Relaxed point defects in InSiSe3 (P-31m)

Each is one defect in a periodic cell, named by the atoms that it adds and removes. Nearby atoms may have rearranged, and its site needn't be the most stable one. Unless it was free, the lattice is the bulk crystal's, which may come from another functional.

One interstitial In atom (In13Se36Si12, charge -3), loosely relaxed in r2SCAN+rVV10:
61
Lattice="9.779 5.6459 0 0 11.2918 0 0 0 13.576" pbc="T T T"
In 9.606 13.152 0.01
In 6.386 7.533 0.062
In 4.328 2.675 0.886
Si 3.194 5.724 1.087
Si 6.47 11.199 1.147
Si 9.629 16.821 1.207
Se 8.729 11.097 1.646
Se 8.555 7.486 1.691
Se 1.989 7.578 1.69
Se 8.366 14.978 1.651
Se 5.355 9.344 1.773
Se 2.139 3.849 1.874
Se 5.256 5.833 1.955
Se 1.771 11.293 2.289
Se 5.912 12.828 2.582
Se 4.332 3.788 5.025
Se 1.068 5.735 5.035
Se 7.608 5.679 4.962
Se 4.311 7.597 5.02
Se 7.614 9.45 4.956
Se 1.097 1.933 5.058
Se 1.058 9.394 5.083
Se 4.323 11.308 5.107
Se 7.75 13.179 5.143
Si 3.245 5.688 5.661
Si 9.776 5.666 5.656
Si 6.542 11.314 5.676
In 6.531 7.536 6.725
In 3.253 1.908 6.843
In 6.527 3.782 6.77
In 3.254 9.425 6.831
In 9.762 9.443 6.751
In 0.015 7.557 6.95
Si 3.26 5.661 7.939
Si 9.756 5.677 7.938
Si 6.535 11.288 7.951
Se 2.1 3.784 8.53
Se 5.451 5.682 8.528
Se 5.484 9.339 8.511
Se 2.191 7.539 8.646
Se 8.669 7.559 8.562
Se 8.707 11.244 8.62
Se 2.159 11.297 8.599
Se 5.459 13.208 8.554
Se 8.624 15.115 8.611
Se 4.613 11.19 11.118
Se 4.089 3.902 11.235
Se 0.754 9.309 11.594
Se 7.486 5.773 11.74
Se 7.676 13.07 11.664
Se 1.06 1.74 11.761
Se 0.987 5.652 11.827
Se 4.282 7.556 11.765
Se 7.614 9.353 11.856
Si 3.211 5.607 12.331
Si 6.453 11.274 12.359
Si 9.659 16.837 12.462
In 6.372 3.756 13.037
In 3.051 11.958 13.257
In 3.052 9.259 13.437
In 0.043 3.628 13.511

One interstitial In atom (In13Se36Si12, charge +2, atomic moments summing to 0.7 μB), relaxed in r2SCAN+rVV10:
61
Lattice="9.779 5.6459 0 0 11.2918 0 0 0 13.576" pbc="T T T"
Si 3.298 5.676 1.079
Si 9.731 5.664 1.086
Si 6.531 11.238 1.083
Se 2.136 3.76 1.614
Se 5.447 13.183 1.633
Se 5.469 5.598 1.73
Se 2.183 7.545 1.729
Se 8.687 7.562 1.741
Se 5.388 9.377 1.713
Se 2.178 11.254 1.657
Se 8.708 11.257 1.735
Se 8.653 15.04 1.7
In 3.263 1.885 3.392
Se 1.051 5.634 5.047
Se 1.136 9.401 5.047
Se 7.644 9.415 5.048
Se 4.379 3.778 5.135
Se 7.589 5.627 5.059
Se 4.342 7.566 5.077
Se 4.344 11.268 5.144
Se 7.604 13.233 5.07
Se 1.073 1.911 5.169
Si 3.22 5.679 5.698
Si 6.57 11.309 5.699
Si 9.767 16.887 5.706
In 0.005 7.526 6.817
In 6.53 7.518 6.808
In 3.207 9.321 6.937
In 9.724 9.482 6.928
In 6.594 15.056 6.939
In 3.265 13.157 7.032
Si 0.008 0.004 7.984
Si 3.264 5.621 7.976
Si 6.504 11.28 7.978
Se 2.128 3.752 8.639
Se 5.447 5.642 8.611
Se 2.134 7.482 8.647
Se 8.663 7.528 8.61
Se 5.432 9.361 8.59
Se 8.679 11.318 8.644
Se 8.729 15.024 8.634
Se 2.184 11.241 8.66
Se 5.451 13.179 8.664
Se 1.074 1.931 11.718
Se 4.386 3.785 11.696
Se 1.069 5.68 11.75
Se 7.626 5.706 11.71
Se 4.389 7.521 11.732
Se 7.572 9.411 11.706
Se 4.346 11.271 11.702
Se 1.101 9.403 11.753
Se 7.641 13.202 11.769
Si 0.024 0.013 12.383
Si 3.257 5.644 12.376
Si 6.518 11.31 12.381
In 3.274 13.178 13.328
In 6.567 3.852 13.413
In 3.295 9.347 13.435
In 9.681 9.42 13.425
In 6.528 7.522 13.542
In 0.013 7.527 13.554

One interstitial In atom (In13Se36Si12, charge -2, atomic moments summing to 0.7 μB), loosely relaxed in r2SCAN+rVV10:
61
Lattice="9.779 5.6459 0 0 11.2918 0 0 0 13.576" pbc="T T T"
In 9.627 13.236 0.014
In 3.057 9.568 0.404
In 4.107 2.518 0.921
Si 3.131 5.759 1.12
Si 9.573 5.614 1.188
Si 6.453 11.212 1.168
Se 8.326 15.037 1.627
Se 8.494 7.544 1.702
Se 8.692 11.176 1.672
Se 5.257 5.74 1.842
Se 1.946 7.581 1.837
Se 2.066 3.869 1.899
Se 5.423 9.305 1.851
Se 1.731 11.293 2.27
Se 5.812 12.844 2.56
Se 7.653 5.608 4.928
Se 7.672 9.416 4.931
Se 4.367 3.744 5.004
Se 4.341 7.534 4.986
Se 1.124 1.892 5.051
Se 1.089 5.671 5.056
Se 1.111 9.335 5.095
Se 4.351 11.244 5.089
Se 7.77 13.146 5.12
Si 0.038 11.258 5.641
Si 3.276 5.635 5.656
Si 6.575 11.269 5.651
In 6.573 7.483 6.641
In 6.559 15.028 6.748
In 0.013 3.751 6.769
In 3.299 9.371 6.833
In 3.29 13.153 6.81
In 0.055 7.504 6.938
Si 3.304 5.616 7.935
Si 6.571 11.24 7.923
Si 0.007 11.272 7.921
Se 2.164 3.724 8.528
Se 5.506 5.637 8.487
Se 8.679 7.51 8.517
Se 5.547 9.261 8.453
Se 5.491 13.172 8.513
Se 2.233 7.494 8.648
Se 8.734 11.211 8.621
Se 2.19 11.263 8.58
Se 8.673 15.05 8.594
Se 4.738 11.049 11
Se 4.103 4.076 11.318
Se 0.913 1.834 11.681
Se 7.414 5.736 11.734
Se 0.865 9.41 11.726
Se 7.619 13.148 11.721
Se 0.929 5.719 11.848
Se 4.119 7.777 11.936
Se 7.648 9.384 11.864
Si 3.134 5.762 12.386
Si 6.487 11.29 12.379
Si 9.588 5.606 12.453
In 3.117 12.069 12.691
In 6.253 3.786 13.164
In 6.33 7.544 13.543
In 0.01 3.695 13.559

One interstitial Si atom (In12Se36Si13, charge +2), relaxed in r2SCAN+rVV10:
61
Lattice="9.779 5.6459 0 0 11.2918 0 0 0 13.576" pbc="T T T"
In 0.018 7.531 0.021
Si 3.308 5.667 1.152
Si 9.749 5.673 1.163
Si 6.518 11.245 1.169
Se 2.17 3.748 1.741
Se 5.488 5.627 1.781
Se 2.18 7.539 1.788
Se 8.672 7.564 1.798
Se 5.396 9.362 1.776
Se 2.191 11.282 1.783
Se 8.706 11.27 1.8
Se 5.418 13.184 1.764
Se 8.668 15.041 1.762
Si 3.278 13.171 3.395
Se 1.099 1.894 5.047
Se 4.355 3.754 5.003
Se 1.032 5.643 4.987
Se 7.589 5.637 5.001
Se 4.343 7.553 5.016
Se 1.121 9.378 4.992
Se 7.627 9.415 4.978
Se 4.331 11.297 5.025
Se 7.623 13.234 5.008
Si 3.21 5.66 5.616
Si 6.558 11.32 5.618
Si 9.778 16.887 5.632
In 0 7.52 6.793
In 6.527 7.518 6.761
In 9.726 9.482 6.837
In 3.191 9.316 6.857
In 3.258 13.152 6.935
In 6.596 15.05 6.852
Si 0.011 0.006 7.915
Si 3.261 5.608 7.9
Si 6.491 11.282 7.902
Se 5.443 5.62 8.546
Se 8.679 7.539 8.546
Se 5.407 9.368 8.523
Se 2.126 3.739 8.561
Se 2.138 7.468 8.594
Se 2.188 11.243 8.592
Se 8.662 11.31 8.587
Se 5.437 13.181 8.587
Se 8.726 15.031 8.581
Se 1.087 1.938 11.793
Se 4.391 3.778 11.768
Se 1.068 5.657 11.819
Se 7.646 5.703 11.757
Se 4.384 7.514 11.779
Se 1.129 9.417 11.814
Se 7.571 9.43 11.769
Se 4.336 11.284 11.782
Se 7.626 13.213 11.836
Si 3.26 5.637 12.444
Si 0.038 11.31 12.455
Si 6.508 11.321 12.462
In 3.273 1.895 13.431
In 6.57 3.863 13.495
In 3.304 9.347 13.52
In 9.683 9.41 13.519
In 6.531 7.529 13.56

One interstitial Si atom (In12Se36Si13, charge +4), loosely relaxed in r2SCAN+rVV10:
61
Lattice="9.779 5.6459 0 0 11.2918 0 0 0 13.576" pbc="T T T"
In 0.06 3.791 0.032
In 0.092 7.528 0.005
Si 3.356 5.656 1.015
Si 9.613 5.656 1.173
Si 6.718 11.308 1.281
Se 5.568 5.628 1.59
Se 2.22 11.287 1.569
Se 2.313 3.735 1.714
Se 2.335 7.593 1.687
Se 8.609 14.99 1.703
Se 8.633 7.577 1.791
Se 8.883 11.292 1.886
Se 5.443 9.516 2.056
Se 5.404 13.083 2.062
Si 4.189 11.289 2.852
Se 1.101 1.888 5.042
Se 7.567 5.64 5.005
Se 1.102 9.396 5.043
Se 7.625 9.367 4.953
Se 7.617 13.225 4.99
Se 4.285 3.749 5.102
Se 1.032 5.655 5.062
Se 4.292 7.568 5.124
Se 4.323 11.304 5.097
Si 6.632 11.281 5.589
Si 9.755 5.636 5.665
Si 3.203 5.651 5.735
In 6.478 3.771 6.799
In 6.501 7.484 6.792
In 9.705 9.423 6.797
In 9.715 13.145 6.814
In 3.076 2.043 6.978
In 3.062 9.237 6.997
Si 9.73 5.633 7.946
Si 6.42 11.269 7.872
Si 3.209 5.636 8.016
Se 5.356 9.358 8.504
Se 5.342 13.158 8.521
Se 5.409 5.611 8.61
Se 8.642 7.54 8.564
Se 2.147 11.285 8.598
Se 8.581 11.271 8.564
Se 8.637 15.009 8.561
Se 2.022 3.795 8.679
Se 2.035 7.468 8.708
Se 4.44 3.784 11.618
Se 7.794 5.672 11.577
Se 4.455 7.516 11.621
Se 1.115 9.406 11.733
Se 1.111 1.967 11.789
Se 1.084 5.671 11.776
Se 7.666 13.151 11.832
Se 7.637 9.434 11.871
Se 4.392 11.314 11.887
Si 3.298 5.651 12.303
Si 0.137 11.315 12.45
Si 6.557 11.306 12.575
In 6.646 3.924 13.239
In 6.626 7.373 13.299
In 3.291 9.261 13.302
In 3.299 2.055 13.352

One interstitial Si atom (In12Se36Si13, charge -2), loosely relaxed in r2SCAN+rVV10:
61
Lattice="9.779 5.6459 0 0 11.2918 0 0 0 13.576" pbc="T T T"
Si 9.603 5.64 0.89
Si 6.441 11.295 1.032
Si 3.134 5.64 1.12
Si 2.077 11.306 1.104
Se 8.586 15.048 1.641
Se 2.073 3.734 1.708
Se 5.327 5.646 1.729
Se 2.048 7.533 1.72
Se 8.586 7.51 1.674
Se 5.397 9.375 1.68
Se 8.635 11.297 1.673
Se 5.367 13.178 1.685
Se 2.671 11.629 3.133
Se 4.43 3.737 5.042
Se 7.678 5.638 5.009
Se 1.156 5.647 5.062
Se 4.422 7.554 5.078
Se 1.181 9.413 5.099
Se 7.716 9.416 5.102
Se 7.721 13.173 5.098
Se 1.097 1.991 5.201
Se 4.544 11.266 5.278
Si 3.33 5.632 5.682
Si 0.059 11.303 5.714
Si 6.717 11.287 5.86
In 6.609 7.51 6.804
In 0.121 7.552 6.832
In 6.589 15.043 6.819
In 3.363 9.401 6.916
In 3.354 13.16 6.882
In 0.057 3.747 6.969
Si 3.336 5.624 7.96
Si 0.029 11.275 7.988
Si 6.662 11.276 8.116
Se 2.284 3.726 8.649
Se 5.512 5.629 8.584
Se 2.256 7.514 8.632
Se 2.214 11.274 8.639
Se 8.702 15.024 8.591
Se 8.649 7.466 8.657
Se 5.556 9.347 8.654
Se 8.858 11.287 8.711
Se 5.532 13.177 8.663
Se 0.794 1.926 11.528
Se 4.368 11.251 11.485
Se 0.852 9.398 11.552
Se 4.251 3.758 11.729
Se 1.01 5.649 11.728
Se 7.315 5.634 11.697
Se 7.581 13.171 11.731
Se 4.235 7.557 11.757
Se 7.585 9.4 11.752
Si 9.541 5.644 12.196
Si 6.445 11.285 12.326
Si 3.161 5.65 12.42
In 3.131 1.831 13.246
In 3.18 9.42 13.406
In 6.405 3.71 13.535
In 6.442 7.551 13.522
In 9.728 9.39 13.526
In 9.728 13.204 13.475

One interstitial Si atom (In12Se36Si13, charge +3, atomic moments summing to 0.6 μB), relaxed in r2SCAN+rVV10:
61
Lattice="9.779 5.6459 0 0 11.2918 0 0 0 13.576" pbc="T T T"
In 6.534 7.537 0.004
In 0.021 7.538 0.064
Si 3.332 5.656 1.2
Si 9.749 5.703 1.209
Si 6.502 11.242 1.212
Se 2.218 3.703 1.792
Se 5.515 5.621 1.806
Se 2.19 7.533 1.814
Se 8.667 7.596 1.819
Se 5.383 9.357 1.802
Se 2.207 11.348 1.83
Se 8.696 11.279 1.83
Se 5.357 13.174 1.814
Se 8.68 15.055 1.796
Si 3.286 13.166 3.391
Se 7.615 9.416 4.948
Se 1.155 1.875 4.996
Se 4.312 3.703 4.956
Se 1.01 5.634 4.965
Se 7.601 5.629 4.98
Se 4.333 7.536 4.987
Se 1.143 9.356 4.976
Se 4.307 11.359 4.963
Se 7.617 13.251 4.976
Si 3.191 5.64 5.573
Si 0.022 11.227 5.59
Si 6.551 11.335 5.565
In 6.52 7.51 6.721
In 9.71 9.508 6.828
In 9.776 13.158 6.771
In 6.635 15.034 6.847
In 3.162 9.27 6.86
In 3.252 13.148 6.957
Si 3.254 5.576 7.861
Si 0.025 11.299 7.878
Si 6.467 11.281 7.854
Se 2.104 3.727 8.55
Se 5.442 5.593 8.49
Se 8.68 7.54 8.493
Se 5.39 9.36 8.471
Se 2.136 7.429 8.581
Se 2.195 11.227 8.574
Se 8.631 11.318 8.561
Se 5.441 13.181 8.566
Se 8.752 15.032 8.564
Se 1.084 1.965 11.81
Se 4.408 3.785 11.785
Se 7.672 5.728 11.777
Se 4.388 7.494 11.803
Se 7.549 9.453 11.787
Se 4.337 11.28 11.795
Se 1.064 5.655 11.872
Se 1.141 9.43 11.871
Se 7.623 13.237 11.889
Si 0.057 0.042 12.497
Si 3.261 5.624 12.487
Si 6.498 11.343 12.5
In 3.28 1.903 13.402
In 6.594 3.913 13.5
In 3.332 9.327 13.526
In 9.647 9.414 13.525

One interstitial Si atom (In12Se36Si13, charge -1, atomic moments summing to 0.6 μB), loosely relaxed in r2SCAN+rVV10:
61
Lattice="9.779 5.6459 0 0 11.2918 0 0 0 13.576" pbc="T T T"
Si 9.563 5.617 0.967
Si 6.453 11.291 1.009
Si 3.147 5.661 1.077
Si 2.043 11.245 1.184
Se 5.361 9.392 1.641
Se 5.354 13.183 1.618
Se 8.528 15.015 1.648
Se 2.088 3.739 1.652
Se 5.331 5.646 1.704
Se 8.569 7.518 1.696
Se 2.067 7.565 1.675
Se 8.63 11.297 1.688
Se 2.695 11.868 3.112
Se 4.429 3.727 5.05
Se 7.676 5.634 5.03
Se 1.146 5.641 5.069
Se 4.418 7.543 5.095
Se 1.193 9.431 5.093
Se 7.719 9.398 5.098
Se 7.706 13.168 5.089
Se 1.075 2.009 5.249
Se 4.514 11.22 5.271
Si 3.325 5.621 5.69
Si 0.057 11.301 5.736
Si 6.698 11.271 5.824
In 0.113 7.538 6.818
In 6.608 7.504 6.817
In 6.59 15.037 6.821
In 3.35 9.377 6.942
In 3.343 13.15 6.883
In 0.033 3.762 7
Si 3.333 5.608 7.967
Si 0.04 11.265 8.009
Si 6.636 11.269 8.084
Se 5.513 5.613 8.589
Se 2.237 7.497 8.63
Se 5.515 13.173 8.642
Se 8.727 14.997 8.59
Se 2.272 3.715 8.655
Se 8.662 7.456 8.678
Se 5.55 9.338 8.657
Se 2.226 11.264 8.654
Se 8.823 11.293 8.707
Se 4.365 11.271 11.515
Se 0.861 1.921 11.613
Se 0.91 9.418 11.62
Se 4.24 3.755 11.697
Se 7.376 5.639 11.679
Se 0.999 5.659 11.721
Se 4.266 7.548 11.717
Se 7.581 9.385 11.74
Se 7.597 13.173 11.698
Si 9.572 5.651 12.267
Si 6.476 11.288 12.307
Si 3.163 5.653 12.379
In 3.171 1.832 13.297
In 3.224 9.439 13.343
In 6.405 3.724 13.472
In 6.44 7.528 13.515
In 9.705 9.406 13.52
In 9.722 13.2 13.48

One interstitial Se atom (In12Se37Si12, charge +2), loosely relaxed in r2SCAN+rVV10:
61
Lattice="9.779 5.6459 0 0 11.2918 0 0 0 13.576" pbc="T T T"
In 6.539 7.545 0.033
In 9.715 9.435 0.037
Si 9.746 16.916 1.149
Si 3.322 5.689 1.158
Si 6.521 11.252 1.174
Se 8.651 15 1.731
Se 5.497 5.624 1.781
Se 2.153 7.524 1.784
Se 8.724 7.538 1.825
Se 5.365 9.399 1.794
Se 8.701 11.293 1.817
Se 3.284 13.175 1.817
Se 2.047 10.829 1.967
Se 5.818 13.303 2.015
Se 2.001 4.071 2.085
Se 1.1 1.895 5.042
Se 4.349 3.773 5.035
Se 7.593 5.647 5.01
Se 4.347 7.558 5.034
Se 7.623 9.41 5.006
Se 4.337 11.307 5.025
Se 1.048 5.69 5.074
Se 1.079 9.377 5.068
Se 7.648 13.198 5.093
Si 3.246 5.662 5.677
Si 6.527 11.293 5.668
Si 9.772 16.929 5.668
In 6.516 3.766 6.812
In 6.524 7.518 6.767
In 3.241 9.396 6.813
In 9.756 9.417 6.805
In 3.264 13.165 6.807
In 0.006 7.526 6.891
Si 9.766 5.641 7.947
Si 6.514 11.276 7.946
Si 3.257 5.638 7.954
Se 5.417 9.362 8.543
Se 2.153 3.728 8.561
Se 5.45 5.633 8.569
Se 2.17 7.518 8.629
Se 8.66 7.532 8.566
Se 2.177 11.277 8.58
Se 8.691 11.26 8.613
Se 5.411 13.166 8.581
Se 8.663 15.04 8.599
Se 4.414 11.125 11.639
Se 0.91 1.967 11.7
Se 4.465 3.872 11.652
Se 1.066 5.62 11.815
Se 7.602 5.699 11.786
Se 4.368 7.525 11.815
Se 1.116 9.417 11.752
Se 7.606 9.415 11.827
Se 7.621 13.205 11.792
Si 9.777 16.913 12.437
Si 3.24 5.651 12.451
Si 6.545 11.32 12.462
In 3.264 13.154 12.711
In 6.577 3.826 13.5
In 0.017 7.53 13.549
In 3.248 9.344 13.52

One interstitial Se atom (In12Se37Si12, charge +4), relaxed in r2SCAN+rVV10:
61
Lattice="9.779 5.6459 0 0 11.2918 0 0 0 13.576" pbc="T T T"
In 0.047 7.525 0.027
Si 3.365 5.66 1.127
Si 9.728 5.694 1.175
Si 6.531 11.203 1.174
Se 2.219 3.715 1.68
Se 5.543 5.606 1.748
Se 8.667 15.038 1.745
Se 2.223 7.529 1.754
Se 8.682 7.596 1.795
Se 5.379 9.339 1.759
Se 2.201 11.244 1.778
Se 8.719 11.262 1.801
Se 5.393 13.153 1.758
Se 3.256 13.053 3.366
Se 7.566 9.368 4.92
Se 1.069 1.819 5.019
Se 4.276 3.703 5.015
Se 0.941 5.572 4.958
Se 7.539 5.569 4.962
Se 4.256 7.514 4.99
Se 1.098 9.297 4.975
Se 4.264 11.28 4.989
Se 7.563 13.222 4.963
Si 6.53 11.293 5.539
Si 3.113 5.625 5.593
Si 9.73 16.796 5.587
In 6.456 7.457 6.693
In 9.634 9.489 6.85
In 9.7 13.109 6.757
In 3.058 9.173 6.932
In 6.58 14.996 6.871
In 3.177 1.834 6.981
Si 6.39 11.238 7.834
Si 3.192 5.531 7.885
Si 9.741 16.9 7.877
Se 5.335 9.309 8.45
Se 5.385 5.56 8.502
Se 8.616 7.504 8.478
Se 2.03 3.689 8.566
Se 2.032 7.358 8.613
Se 2.131 11.187 8.576
Se 8.547 11.285 8.56
Se 5.373 13.136 8.559
Se 8.695 14.985 8.566
Se 4.439 3.775 11.711
Se 7.716 5.731 11.71
Se 4.439 7.457 11.712
Se 7.562 9.439 11.743
Se 4.361 11.274 11.747
Se 1.11 1.951 11.783
Se 1.079 5.652 11.816
Se 1.171 9.415 11.827
Se 7.651 13.222 11.843
Si 3.281 5.609 12.41
Si 0.092 11.318 12.46
Si 6.522 11.332 12.458
In 3.323 1.918 13.328
In 6.629 3.935 13.403
In 3.396 9.272 13.404
In 6.564 7.529 13.54
In 9.658 9.414 13.473

One interstitial Se atom (In12Se37Si12, charge -2), loosely relaxed in r2SCAN+rVV10:
61
Lattice="9.779 5.6459 0 0 11.2918 0 0 0 13.576" pbc="T T T"
Si 3.162 5.876 1.012
Si 6.439 11.489 0.956
Si 9.727 5.8 1.241
Se 2.373 11.799 1.336
Se 8.197 15.183 1.364
Se 5.35 13.371 1.527
Se 2.136 3.958 1.605
Se 5.338 5.804 1.614
Se 5.367 9.576 1.624
Se 8.607 7.741 1.712
Se 2.064 7.769 1.666
Se 8.617 11.444 1.651
Se 0.622 10.345 3.175
Se 1.214 1.843 5.049
Se 4.45 3.652 5.047
Se 7.64 5.506 5.034
Se 7.706 9.314 5.004
Se 1.164 5.531 5.101
Se 4.459 7.43 5.106
Se 4.416 11.16 5.068
Se 7.756 13.068 5.095
Si 0.156 11.074 5.396
Se 1.371 8.998 5.506
Si 3.354 5.535 5.724
Si 6.609 11.183 5.668
In 0.111 3.606 6.774
In 6.65 7.359 6.753
In 3.341 13.044 6.782
In 6.623 14.935 6.792
In 0.091 7.336 7.069
In 3.421 9.277 7.088
Si 0.097 11.166 7.732
Si 6.613 11.168 7.945
Si 3.368 5.503 8.003
Se 8.781 7.39 8.479
Se 2.261 3.601 8.591
Se 5.563 5.504 8.595
Se 5.6 9.232 8.617
Se 8.784 11.092 8.635
Se 2.214 11.254 8.605
Se 5.51 13.056 8.565
Se 8.743 14.999 8.592
Se 2.308 7.334 8.797
Se 4.233 4.03 11.517
Se 4.344 11.406 11.507
Se 7.603 13.279 11.557
Se 0.925 2.088 11.657
Se 0.966 5.857 11.715
Se 7.562 5.905 11.67
Se 4.299 7.769 11.727
Se 7.588 9.521 11.718
Se 1.01 9.615 11.756
Si 3.148 5.903 12.318
Si 6.482 11.427 12.253
Si 9.702 5.839 12.493
In 3.253 2.113 13.128
In 6.362 3.907 13.161
In 6.474 7.672 13.517
In 9.735 9.569 13.513
In 3.2 9.674 13.466
In 9.645 13.392 13.518

One interstitial Se atom (In12Se37Si12, charge +1, atomic moments summing to 0.6 μB), loosely relaxed in r2SCAN+rVV10:
61
Lattice="9.779 5.6459 0 0 11.2918 0 0 0 13.576" pbc="T T T"
In 0.02 7.54 0.012
In 0 3.786 0.052
In 6.495 7.602 0.054
Si 9.651 5.66 1.132
Si 3.27 5.645 1.166
Si 6.576 11.363 1.174
Se 5.47 5.652 1.745
Se 8.592 15.023 1.708
Se 2.188 7.537 1.78
Se 8.648 7.567 1.82
Se 5.358 9.526 1.803
Se 8.758 11.275 1.8
Se 3.559 12.723 1.832
Se 5.957 13.461 1.929
Se 2.03 3.939 1.971
Se 1.864 10.834 2.009
Se 1.092 1.883 5.041
Se 4.353 3.762 5.03
Se 7.591 5.642 5.012
Se 4.346 7.554 5.041
Se 7.618 9.408 5.01
Se 4.33 11.302 5.041
Se 1.055 5.675 5.067
Se 1.076 9.366 5.082
Se 7.646 13.188 5.098
Si 3.25 5.649 5.673
Si 6.522 11.287 5.675
Si 9.768 16.921 5.678
In 6.512 3.762 6.809
In 6.524 7.514 6.771
In 3.234 9.388 6.826
In 9.762 9.405 6.797
In 3.254 13.164 6.805
In 0.002 7.517 6.883
Si 3.251 5.633 7.95
Si 9.763 5.637 7.954
Si 6.51 11.266 7.951
Se 5.416 9.351 8.547
Se 2.15 3.725 8.561
Se 5.441 5.628 8.566
Se 2.164 7.512 8.629
Se 8.66 7.529 8.572
Se 8.692 11.247 8.605
Se 2.174 11.274 8.588
Se 5.408 13.158 8.578
Se 8.659 15.037 8.601
Se 4.429 11.135 11.638
Se 0.958 1.967 11.717
Se 4.409 3.855 11.658
Se 7.584 5.742 11.75
Se 1.062 5.653 11.805
Se 4.352 7.552 11.827
Se 1.103 9.445 11.774
Se 7.657 13.21 11.755
Se 7.621 9.43 11.857
Si 9.752 5.653 12.429
Si 3.23 5.67 12.46
Si 6.558 11.347 12.458
In 3.283 13.128 12.852
In 6.56 3.857 13.412
In 3.226 9.388 13.567

One interstitial Se atom (In12Se37Si12, charge +3, atomic moments summing to 0.7 μB), relaxed in r2SCAN+rVV10:
61
Lattice="9.779 5.6459 0 0 11.2918 0 0 0 13.576" pbc="T T T"
Si 6.709 11.23 1.037
Si 3.527 5.683 1.123
Si 0.13 11.33 1.158
Se 2.358 3.742 1.647
Se 5.663 13.187 1.595
Se 5.694 5.606 1.745
Se 2.377 7.551 1.732
Se 5.55 9.382 1.697
Se 8.887 11.231 1.695
Se 8.858 15.036 1.75
Se 8.84 7.584 1.757
Se 2.376 11.309 1.751
Se 3.238 1.943 3.36
Se 7.384 9.386 4.944
Se 4.153 3.754 5.02
Se 0.799 5.593 4.976
Se 7.364 5.569 5.049
Se 4.109 7.553 5.031
Se 0.929 9.367 5.032
Se 4.089 11.34 5
Se 7.401 13.226 4.996
Se 0.815 1.872 5.15
Si 2.962 5.657 5.603
Si 6.339 11.304 5.567
Si 9.542 5.554 5.706
In 6.3 7.471 6.746
In 9.556 13.103 6.762
In 2.907 9.217 6.947
In 9.468 9.408 6.858
In 6.433 14.989 6.927
In 2.994 1.809 6.964
Si 3.038 5.534 7.893
Si 6.251 11.243 7.856
Si 9.562 5.59 7.985
Se 5.221 5.568 8.528
Se 5.184 9.324 8.482
Se 1.892 3.686 8.571
Se 1.893 7.371 8.617
Se 8.431 7.476 8.585
Se 1.973 11.19 8.634
Se 8.418 11.259 8.552
Se 5.211 13.135 8.567
Se 8.544 14.938 8.623
Se 4.582 3.753 11.704
Se 7.84 5.665 11.741
Se 4.573 7.444 11.706
Se 7.72 9.361 11.67
Se 4.516 11.252 11.681
Se 7.835 13.177 11.745
Se 1.275 1.913 11.76
Se 1.245 5.631 11.798
Se 1.319 9.4 11.818
Si 6.702 11.284 12.333
Si 3.441 5.586 12.409
Si 0.227 11.298 12.449
In 3.508 13.16 13.339
In 0.025 3.732 13.397
In 3.551 9.29 13.392
In 6.774 15.1 13.435
In 6.702 7.495 13.529
In 0.199 7.516 13.568

One interstitial Se atom (In12Se37Si12, charge -1, atomic moments summing to 0.7 μB), relaxed in r2SCAN+rVV10:
61
Lattice="9.779 5.6459 0 0 11.2918 0 0 0 13.576" pbc="T T T"
Si 3.147 5.857 1.015
Si 6.413 11.482 0.983
Si 9.628 5.782 1.218
Se 2.415 11.798 1.386
Se 5.289 13.373 1.527
Se 8.216 15.152 1.458
Se 2.127 3.929 1.598
Se 5.319 5.788 1.639
Se 2.047 7.743 1.675
Se 8.578 7.741 1.712
Se 5.37 9.563 1.66
Se 8.587 11.431 1.672
Se 0.84 10.498 3.045
Se 4.471 3.654 5.025
Se 7.705 5.496 4.979
Se 7.722 9.3 5.003
Se 4.413 11.167 5.046
Se 1.231 1.843 5.078
Se 1.168 5.54 5.083
Se 4.458 7.436 5.07
Se 7.747 13.052 5.07
Se 1.282 9.03 5.42
Si 0.167 11.113 5.493
Si 3.362 5.531 5.691
Si 6.608 11.17 5.657
In 6.657 7.365 6.73
In 0.119 3.623 6.798
In 3.371 13.05 6.801
In 6.64 14.926 6.768
In 0.07 7.323 7.042
In 3.426 9.276 6.991
Si 0.096 11.173 7.804
Si 6.607 11.174 7.934
Si 3.381 5.504 7.969
Se 8.765 7.402 8.503
Se 2.273 3.609 8.587
Se 5.58 5.5 8.554
Se 5.593 9.242 8.591
Se 8.774 11.085 8.641
Se 2.241 11.212 8.593
Se 5.516 13.068 8.567
Se 8.742 14.984 8.592
Se 2.306 7.352 8.717
Se 4.269 4.054 11.528
Se 4.33 11.415 11.549
Se 7.577 13.294 11.6
Se 0.916 2.068 11.672
Se 0.956 5.862 11.707
Se 7.565 5.882 11.704
Se 4.282 7.769 11.732
Se 7.581 9.522 11.724
Se 1.026 9.585 11.783
Si 3.135 5.901 12.322
Si 6.474 11.427 12.282
Si 9.716 5.807 12.485
In 3.243 2.156 13.1
In 6.361 3.911 13.247
In 6.442 7.668 13.518
In 9.716 9.583 13.515
In 3.21 9.658 13.505
In 9.634 13.371 13.529
